Relaxed surfaces of Co23B6 (Fm-3m)

Miller indices refer to the conventional cell with roughly a = 10.5 Å. A slab's termination, or an adsorbate's site, needn't be the most stable one. Unless it was free, the lattice is the bulk crystal's, which may come from another functional.

A (111) slab (12 B and 46 Co atoms, net moment 71.9 μB), relaxed in r2SCAN:
58
Lattice="7.3349 0 0 -3.6675 6.3522 0 0 0 24.5585" pbc="T T F"
Co 3.667 0.021 7.109
Co 1.852 3.166 7.109
Co 5.483 3.166 7.109
Co 1.276 0.737 7.315
Co 6.059 0.737 7.315
Co 3.667 4.878 7.315
B 0 2.34 7.568
B -1.641 5.182 7.568
B 1.641 5.182 7.568
Co 3.667 2.117 8.014
Co 0 4.235 8.252
Co 0 0 9.258
Co -1.242 2.16 9.277
Co 1.242 2.16 9.277
Co -2.418 4.197 9.277
Co 2.418 4.197 9.277
Co -1.176 6.348 9.277
Co 1.176 6.348 9.277
Co 3.667 2.117 10.269
Co 0 4.235 10.705
B 2.008 1.159 10.939
B 5.327 1.159 10.939
B 3.667 4.033 10.939
Co 0 1.433 11.335
Co -2.427 5.636 11.335
Co 2.427 5.636 11.335
Co 3.667 0.065 11.561
Co 1.89 3.144 11.561
Co 5.445 3.144 11.561
Co 1.89 1.091 12.998
Co 5.445 1.091 12.998
Co 3.667 4.17 12.998
Co 0 2.802 13.223
Co -1.241 4.951 13.223
Co 1.241 4.951 13.223
B 3.667 0.201 13.619
B 2.008 3.075 13.619
B 5.327 3.075 13.619
Co 0 0 13.853
Co 3.667 2.117 14.289
Co 2.418 0.038 15.282
Co 4.917 0.038 15.282
Co 1.242 2.075 15.282
Co 6.093 2.075 15.282
Co 0 4.235 15.3
Co 2.491 4.239 15.282
Co 4.844 4.239 15.282
Co 0 0 16.306
Co 3.667 2.117 16.544
B 0 1.894 16.99
B -2.027 5.405 16.99
B 2.027 5.405 16.99
Co -1.276 3.498 17.243
Co 1.276 3.498 17.243
Co 0 5.709 17.243
Co 1.852 1.069 17.449
Co 5.483 1.069 17.449
Co 3.667 4.214 17.449

A (111) slab with H added as an adsorbate (12 B, 46 Co and 1 H atoms, net moment 71.8 μB), relaxed in r2SCAN with the first 29 atoms held:
59
Lattice="7.3349 0 0 -3.6675 6.3522 0 0 0 24.5585" pbc="T T F"
Co 3.667 0.021 5.859
Co 1.852 3.166 5.859
Co 5.483 3.166 5.859
Co 1.276 0.737 6.065
Co 6.059 0.737 6.065
Co 3.667 4.878 6.065
B 0 2.34 6.318
B -1.641 5.182 6.318
B 1.641 5.182 6.318
Co 3.667 2.117 6.764
Co 0 4.235 7.002
Co 0 0 8.008
Co -1.242 2.16 8.027
Co 1.242 2.16 8.027
Co -2.418 4.197 8.027
Co 2.418 4.197 8.027
Co -1.176 6.348 8.027
Co 1.176 6.348 8.027
Co 3.667 2.117 9.019
Co 0 4.235 9.455
B 2.008 1.159 9.689
B 5.327 1.159 9.689
B 3.667 4.033 9.689
Co 0 1.433 10.085
Co -2.427 5.636 10.085
Co 2.427 5.636 10.085
Co 3.667 0.065 10.311
Co 1.89 3.144 10.311
Co 5.445 3.144 10.311
Co 1.893 1.093 11.746
Co 5.441 1.093 11.746
Co 3.667 4.165 11.748
Co 0 2.796 11.981
Co -1.242 4.947 11.967
Co 1.242 4.947 11.967
B 3.667 0.193 12.374
B 2.007 3.074 12.371
B 5.328 3.074 12.371
Co 0 0.001 12.594
Co 3.667 2.114 13.057
Co 2.4 0.039 14.013
Co 4.935 0.039 14.013
Co 1.24 2.084 14.038
Co 6.095 2.084 14.038
Co 2.494 4.246 14.029
Co 4.84 4.246 14.029
Co 0 4.265 14.042
Co 0 0.006 15.043
Co 3.667 2.147 15.318
B -2.027 5.418 15.73
B 2.027 5.418 15.73
B 0 1.878 15.774
Co -1.262 3.519 15.974
Co 1.262 3.519 15.974
Co 0 5.727 16.007
Co 1.838 1.072 16.21
Co 5.497 1.072 16.21
Co 3.667 4.252 16.21
H 3.667 1 16.761

A (111) slab with H added as an adsorbate (12 B, 46 Co and 1 H atoms, net moment 71.8 μB), relaxed in r2SCAN with the first 29 atoms held:
59
Lattice="7.3349 0 0 -3.6675 6.3522 0 0 0 24.5585" pbc="T T F"
Co 3.667 0.021 5.859
Co 1.852 3.166 5.859
Co 5.483 3.166 5.859
Co 1.276 0.737 6.065
Co 6.059 0.737 6.065
Co 3.667 4.878 6.065
B 0 2.34 6.318
B -1.641 5.182 6.318
B 1.641 5.182 6.318
Co 3.667 2.117 6.764
Co 0 4.235 7.002
Co 0 0 8.008
Co -1.242 2.16 8.027
Co 1.242 2.16 8.027
Co -2.418 4.197 8.027
Co 2.418 4.197 8.027
Co -1.176 6.348 8.027
Co 1.176 6.348 8.027
Co 3.667 2.117 9.019
Co 0 4.235 9.455
B 2.008 1.159 9.689
B 5.327 1.159 9.689
B 3.667 4.033 9.689
Co 0 1.433 10.085
Co -2.427 5.636 10.085
Co 2.427 5.636 10.085
Co 3.667 0.065 10.311
Co 1.89 3.144 10.311
Co 5.445 3.144 10.311
Co 1.888 1.09 11.747
Co 5.447 1.09 11.747
Co 3.667 4.173 11.747
Co 0 2.802 11.974
Co -1.241 4.951 11.974
Co 1.241 4.951 11.974
B 3.667 0.209 12.364
B 2.015 3.071 12.364
B 5.32 3.071 12.364
Co 0 0 12.598
Co 3.667 2.117 13.042
Co 2.428 0.032 14.032
Co 4.907 0.032 14.032
Co 1.242 2.086 14.032
Co 6.093 2.086 14.032
Co 0 4.235 14.038
Co 2.482 4.233 14.032
Co 4.853 4.233 14.032
Co 0 0 15.034
Co 3.667 2.117 15.298
B 0 1.9 15.715
B -2.023 5.403 15.716
B 2.023 5.403 15.716
Co -1.282 3.495 16.055
Co 1.282 3.495 16.055
Co 0 5.716 16.055
Co 1.852 1.07 16.183
Co 5.483 1.07 16.183
Co 3.667 4.213 16.183
H 0 4.236 16.945

A (111) slab with H added as an adsorbate (12 B, 46 Co and 1 H atoms, net moment 71.7 μB), relaxed in r2SCAN with the first 29 atoms held:
59
Lattice="7.3349 0 0 -3.6675 6.3522 0 0 0 24.5585" pbc="T T F"
Co 3.667 0.021 5.859
Co 1.852 3.166 5.859
Co 5.483 3.166 5.859
Co 1.276 0.737 6.065
Co 6.059 0.737 6.065
Co 3.667 4.878 6.065
B 0 2.34 6.318
B -1.641 5.182 6.318
B 1.641 5.182 6.318
Co 3.667 2.117 6.764
Co 0 4.235 7.002
Co 0 0 8.008
Co -1.242 2.16 8.027
Co 1.242 2.16 8.027
Co -2.418 4.197 8.027
Co 2.418 4.197 8.027
Co -1.176 6.348 8.027
Co 1.176 6.348 8.027
Co 3.667 2.117 9.019
Co 0 4.235 9.455
B 2.008 1.159 9.689
B 5.327 1.159 9.689
B 3.667 4.033 9.689
Co 0 1.433 10.085
Co -2.427 5.636 10.085
Co 2.427 5.636 10.085
Co 3.667 0.065 10.311
Co 1.89 3.144 10.311
Co 5.445 3.144 10.311
Co 1.895 1.093 11.749
Co 5.44 1.094 11.746
Co 3.668 4.165 11.749
Co 0.004 2.798 11.971
Co 1.246 4.95 11.971
Co -1.241 4.951 11.963
B 3.667 0.199 12.375
B 2.01 3.074 12.373
B 5.328 3.077 12.375
Co 7.331 0.002 12.592
Co 3.667 2.118 13.07
Co 2.4 0.035 14.022
Co 4.922 0.033 14.02
Co 1.244 2.076 14.041
Co 6.1 2.073 14.02
Co -0.009 4.24 14.02
Co 2.492 4.237 14.041
Co 4.837 4.256 14.022
Co 7.323 0.007 15.044
Co 3.634 2.137 15.333
B -2.051 5.419 15.74
B -0.013 1.88 15.758
B 2.033 5.424 15.758
Co -1.275 3.518 15.96
Co 1.245 3.516 15.967
Co -0.016 5.697 15.96
Co 1.814 1.06 16.223
Co 5.467 1.078 16.193
Co 3.657 4.251 16.223
H 4.127 1.852 16.927

A (111) slab with O added as an adsorbate (12 B, 46 Co and 1 O atoms, net moment 71.9 μB), relaxed in r2SCAN with the first 29 atoms held:
59
Lattice="7.3349 0 0 -3.6675 6.3522 0 0 0 24.5585" pbc="T T F"
Co 3.667 0.021 5.859
Co 1.852 3.166 5.859
Co 5.483 3.166 5.859
Co 1.276 0.737 6.065
Co 6.059 0.737 6.065
Co 3.667 4.878 6.065
B 0 2.34 6.318
B -1.641 5.182 6.318
B 1.641 5.182 6.318
Co 3.667 2.117 6.764
Co 0 4.235 7.002
Co 0 0 8.008
Co -1.242 2.16 8.027
Co 1.242 2.16 8.027
Co -2.418 4.197 8.027
Co 2.418 4.197 8.027
Co -1.176 6.348 8.027
Co 1.176 6.348 8.027
Co 3.667 2.117 9.019
Co 0 4.235 9.455
B 2.008 1.159 9.689
B 5.327 1.159 9.689
B 3.667 4.033 9.689
Co 0 1.433 10.085
Co -2.427 5.636 10.085
Co 2.427 5.636 10.085
Co 3.667 0.065 10.311
Co 1.89 3.144 10.311
Co 5.445 3.144 10.311
Co 1.897 1.093 11.745
Co 5.437 1.093 11.745
Co 3.667 4.157 11.745
Co 0 2.797 11.984
Co -1.235 4.941 11.964
Co 1.235 4.941 11.964
B 3.667 0.204 12.367
B 2.009 3.065 12.371
B 5.326 3.065 12.371
Co 0 0.003 12.586
Co 3.667 2.117 13.085
Co 2.413 0.029 14.007
Co 4.922 0.029 14.007
Co 1.243 2.063 14.043
Co 6.092 2.063 14.043
Co 2.497 4.243 14.017
Co 4.838 4.243 14.017
Co 0 4.245 14.068
Co 0 0.01 15.015
Co 3.667 2.265 15.349
B -1.994 5.405 15.681
B 1.994 5.405 15.681
B 0 1.841 15.812
Co -1.276 3.486 15.967
Co 1.276 3.486 15.967
Co 0 5.651 16.086
Co 1.869 1.052 16.217
Co 5.466 1.052 16.217
Co 3.667 4.326 16.229
O 3.667 1.012 16.915

A (111) slab with S added as an adsorbate (12 B, 46 Co and 1 S atoms, net moment 71.7 μB), relaxed in r2SCAN with the first 29 atoms held:
59
Lattice="7.3349 0 0 -3.6675 6.3522 0 0 0 24.5585" pbc="T T F"
Co 3.667 0.021 5.859
Co 1.852 3.166 5.859
Co 5.483 3.166 5.859
Co 1.276 0.737 6.065
Co 6.059 0.737 6.065
Co 3.667 4.878 6.065
B 0 2.34 6.318
B -1.641 5.182 6.318
B 1.641 5.182 6.318
Co 3.667 2.117 6.764
Co 0 4.235 7.002
Co 0 0 8.008
Co -1.242 2.16 8.027
Co 1.242 2.16 8.027
Co -2.418 4.197 8.027
Co 2.418 4.197 8.027
Co -1.176 6.348 8.027
Co 1.176 6.348 8.027
Co 3.667 2.117 9.019
Co 0 4.235 9.455
B 2.008 1.159 9.689
B 5.327 1.159 9.689
B 3.667 4.033 9.689
Co 0 1.433 10.085
Co -2.427 5.636 10.085
Co 2.427 5.636 10.085
Co 3.667 0.065 10.311
Co 1.89 3.144 10.311
Co 5.445 3.144 10.311
Co 1.901 1.094 11.746
Co 5.434 1.094 11.746
Co 3.667 4.162 11.747
Co 0 2.799 11.982
Co -1.239 4.946 11.965
Co 1.239 4.946 11.965
B 3.667 0.195 12.378
B 2.009 3.074 12.368
B 5.326 3.074 12.368
Co 0 0.006 12.58
Co 3.667 2.116 13.085
Co 2.417 0.043 14.029
Co 4.918 0.043 14.029
Co 1.251 2.077 14.036
Co 6.084 2.077 14.036
Co 0 4.26 14.046
Co 2.497 4.251 14.021
Co 4.838 4.251 14.021
Co 0 0.016 15.009
Co 3.667 2.192 15.345
B -2.013 5.437 15.702
B 2.013 5.437 15.702
B 0 1.862 15.768
Co -1.261 3.518 15.957
Co 1.261 3.518 15.957
Co 0 5.695 16.067
Co 3.667 4.297 16.213
Co 1.816 1.068 16.27
Co 5.519 1.068 16.27
S 3.667 1.108 17.485

A (111) slab with S added as an adsorbate (12 B, 46 Co and 1 S atoms, net moment 71.5 μB), relaxed in r2SCAN with the first 29 atoms held:
59
Lattice="7.3349 0 0 -3.6675 6.3522 0 0 0 24.5585" pbc="T T F"
Co 3.667 0.021 5.859
Co 1.852 3.166 5.859
Co 5.483 3.166 5.859
Co 1.276 0.737 6.065
Co 6.059 0.737 6.065
Co 3.667 4.878 6.065
B 0 2.34 6.318
B -1.641 5.182 6.318
B 1.641 5.182 6.318
Co 3.667 2.117 6.764
Co 0 4.235 7.002
Co 0 0 8.008
Co -1.242 2.16 8.027
Co 1.242 2.16 8.027
Co -2.418 4.197 8.027
Co 2.418 4.197 8.027
Co -1.176 6.348 8.027
Co 1.176 6.348 8.027
Co 3.667 2.117 9.019
Co 0 4.235 9.455
B 2.008 1.159 9.689
B 5.327 1.159 9.689
B 3.667 4.033 9.689
Co 0 1.433 10.085
Co -2.427 5.636 10.085
Co 2.427 5.636 10.085
Co 3.667 0.065 10.311
Co 1.89 3.144 10.311
Co 5.445 3.144 10.311
Co 1.877 1.084 11.745
Co 5.458 1.084 11.745
Co 3.668 4.185 11.745
Co 0 2.799 11.97
Co -1.243 4.953 11.97
Co 1.244 4.953 11.97
B 3.668 0.185 12.376
B 1.994 3.084 12.377
B 5.341 3.083 12.376
Co 0 0 12.641
Co 3.668 2.117 12.966
Co 2.407 0.037 14.038
Co 4.93 0.037 14.038
Co 1.236 2.065 14.038
Co 6.1 2.065 14.038
Co 0.001 4.234 14.02
Co 2.497 4.25 14.038
Co 4.839 4.25 14.038
Co 0.001 0 15.121
Co 3.668 2.117 15.176
B 0.001 1.841 15.768
B -2.072 5.431 15.769
B 2.073 5.431 15.768
Co -1.252 3.511 15.967
Co 1.253 3.511 15.967
Co 0.001 5.681 15.967
Co 1.883 1.087 16.272
Co 5.453 1.086 16.272
Co 3.668 4.178 16.272
S 3.669 2.117 17.421

A (110) slab (18 B and 69 Co atoms, net moment 108.5 μB), relaxed in r2SCAN with the first 29 atoms held:
87
Lattice="7.3349 0 0 0 10.3731 0 0 0 23.8576" pbc="T T F"
Co 3.667 5.187 10.677
Co 1.251 1.77 10.764
Co 6.084 1.77 10.764
Co 1.251 8.604 10.764
Co 6.084 8.604 10.764
B 1.644 5.187 11.156
B 5.691 5.187 11.156
Co 0 3.94 11.275
Co 0 6.433 11.275
Co 3.667 1.247 11.417
Co 3.667 9.127 11.417
B 2.024 0 11.536
B 5.311 0 11.536
Co 2.416 3.417 11.929
Co 4.919 3.417 11.929
Co 2.416 6.956 11.929
Co 4.919 6.956 11.929
Co 0 0 12.015
Co 1.905 1.247 13.18
Co 5.43 1.247 13.18
B 3.667 2.325 13.18
Co 0 2.593 13.18
Co 1.165 5.187 13.18
Co 3.667 5.187 13.18
Co 6.17 5.187 13.18
Co 0 7.78 13.18
B 3.667 8.049 13.18
Co 1.905 9.127 13.18
Co 5.43 9.127 13.18
Co 0 0 7.224
Co 2.494 3.42 7.253
Co 4.841 3.42 7.253
Co 2.494 6.953 7.253
Co 4.841 6.953 7.253
B 2.05 0 7.52
B 5.285 0 7.52
Co 3.667 1.254 7.636
Co 3.667 9.119 7.636
Co 0 3.895 7.714
Co 0 6.478 7.714
B 1.575 5.187 7.788
B 5.76 5.187 7.788
Co 1.288 1.746 8.246
Co 6.047 1.746 8.246
Co 1.288 8.627 8.246
Co 6.047 8.627 8.246
Co 3.667 5.187 8.305
Co 2.499 0 9.537
Co 4.836 0 9.537
B 0 2.815 9.499
Co 1.74 3.95 9.497
Co 5.595 3.95 9.497
Co 1.74 6.424 9.497
Co 5.595 6.424 9.497
B 0 7.558 9.499
Co 0 0 9.554
Co 3.667 2.597 9.571
Co 3.667 7.776 9.571
Co 0 0 14.392
Co 2.437 3.441 14.444
Co 4.898 3.441 14.444
Co 2.437 6.932 14.444
Co 4.898 6.932 14.444
B 2.034 0 14.788
B 5.301 0 14.788
Co 3.667 1.23 14.869
Co 3.667 9.143 14.869
Co 0 3.932 15.072
Co 0 6.441 15.072
B 1.624 5.187 15.203
B 5.711 5.187 15.203
Co 1.293 1.751 15.706
Co 6.042 1.751 15.706
Co 1.293 8.622 15.706
Co 6.042 8.622 15.706
Co 3.667 5.187 15.932
Co 3.667 2.602 16.612
Co 3.667 7.771 16.612
Co 0 0 16.757
Co 2.497 0 16.757
Co 4.838 0 16.757
B 0 2.816 16.781
Co 1.7 3.923 16.809
Co 5.635 3.923 16.809
Co 1.7 6.45 16.809
Co 5.635 6.45 16.809
B 0 7.557 16.781

A (100) slab (12 B and 46 Co atoms, net moment 73.5 μB), relaxed in r2SCAN with the first 20 atoms held:
58
Lattice="7.3349 0 0 0 7.3349 0 0 0 24.1245" pbc="T T F"
Co 1.763 0 10.85
Co 5.572 0 10.85
Co 0 1.763 10.85
Co 0 5.572 10.85
Co 2.416 2.416 11.373
Co 4.919 2.416 11.373
Co 2.416 4.919 11.373
Co 4.919 4.919 11.373
B 0 0 11.928
Co 3.667 0 12.197
Co 0 3.667 12.197
B 3.667 3.667 12.465
Co 1.251 1.251 13.02
Co 6.084 1.251 13.02
Co 1.251 6.084 13.02
Co 6.084 6.084 13.02
Co 3.667 1.905 13.543
Co 1.905 3.667 13.543
Co 5.43 3.667 13.543
Co 3.667 5.43 13.543
Co 3.667 0 7.351
Co 0 3.667 7.351
B 0 0 7.537
Co 2.428 2.428 7.782
Co 4.907 2.428 7.782
Co 2.428 4.907 7.782
Co 4.907 4.907 7.782
Co 1.726 0 8.407
Co 5.609 0 8.407
Co 0 1.726 8.407
Co 0 5.609 8.407
Co 3.667 3.667 9.464
Co 3.667 1.181 9.577
B 1.649 1.649 9.608
B 5.686 1.649 9.608
Co 1.181 3.667 9.577
Co 6.154 3.667 9.577
B 1.649 5.686 9.608
B 5.686 5.686 9.608
Co 3.667 6.154 9.577
Co 0 0 14.827
Co 2.486 0 14.801
Co 4.849 0 14.801
B 2.048 2.048 14.784
B 5.287 2.048 14.784
Co 0 2.486 14.801
Co 0 4.849 14.801
B 2.048 5.287 14.784
B 5.287 5.287 14.784
Co 3.667 1.886 16.042
Co 1.886 3.667 16.042
Co 5.449 3.667 16.042
Co 3.667 5.449 16.042
Co 1.221 1.221 16.483
Co 6.114 1.221 16.483
Co 1.221 6.114 16.483
Co 6.114 6.114 16.483
B 3.667 3.667 16.861
